Relaxed point defects in SrCa3O4 (Pm-3m)

Each is one defect in a periodic cell, named by the atoms that it adds and removes. Nearby atoms may have rearranged, and its site needn't be the most stable one. Unless it was free, the lattice is the bulk crystal's, which may come from another functional.

One interstitial Mg atom (Ca24MgO32Sr8, charge +2), loosely relaxed in r2SCAN:
65
Lattice="9.802 0 0 0 9.802 0 0 0 9.802" pbc="T T T"
Sr 4.843 0.004 0.004
O 7.284 0.012 0.013
Sr 0.005 4.842 0.004
O 7.366 4.889 0.004
O 0.012 7.282 0.011
O 4.891 7.364 0.001
O 2.345 0.134 0.136
O 0.14 2.345 0.133
Mg 1.291 1.291 1.289
O 0.139 0.134 2.343
O 2.404 2.402 2.404
O 4.886 4.883 2.438
Ca 9.8 7.316 2.437
O 7.365 7.361 2.442
Ca 7.317 9.797 2.438
Ca 4.882 2.45 2.455
O 7.28 2.468 2.467
Ca 2.454 4.883 2.453
Ca 7.297 4.944 2.457
O 9.762 4.935 2.471
O 2.472 7.278 2.471
Ca 4.949 7.294 2.455
O 4.937 9.758 2.471
Ca 9.514 2.677 2.677
Ca 2.678 9.512 2.676
Sr 0.006 0.004 4.84
O 7.366 0.003 4.891
Ca 2.455 2.45 4.882
O 4.886 2.438 4.886
Ca 7.298 2.457 4.942
O 9.761 2.471 4.934
O 2.439 4.882 4.884
Sr 4.9 4.898 4.898
O 7.348 4.896 4.896
Sr 9.79 4.939 4.939
Ca 2.455 7.293 4.948
O 4.895 7.346 4.894
O 0.001 7.364 4.889
Ca 7.351 7.352 4.902
O 2.473 9.755 4.935
Sr 4.94 9.789 4.937
O 0.011 0.009 7.281
Ca 9.799 2.437 7.314
O 2.47 2.47 7.278
Ca 4.946 2.456 7.298
Ca 2.456 4.947 7.295
O 4.896 4.896 7.347
Ca 9.798 7.31 7.31
Ca 2.439 9.799 7.313
Ca 7.313 9.794 7.311
O 4.891 0.003 7.364
O 7.363 2.441 7.359
O 0.003 4.888 7.364
Ca 7.352 4.902 7.354
O 2.445 7.363 7.364
Ca 4.906 7.351 7.351
O 7.365 7.361 7.362
Ca 2.677 2.676 9.512
Sr 9.613 9.611 9.61
Ca 7.315 2.437 9.795
O 4.936 2.47 9.76
O 2.472 4.935 9.758
Sr 4.939 4.938 9.789
Ca 2.438 7.316 9.8
Ca 7.311 7.31 9.795
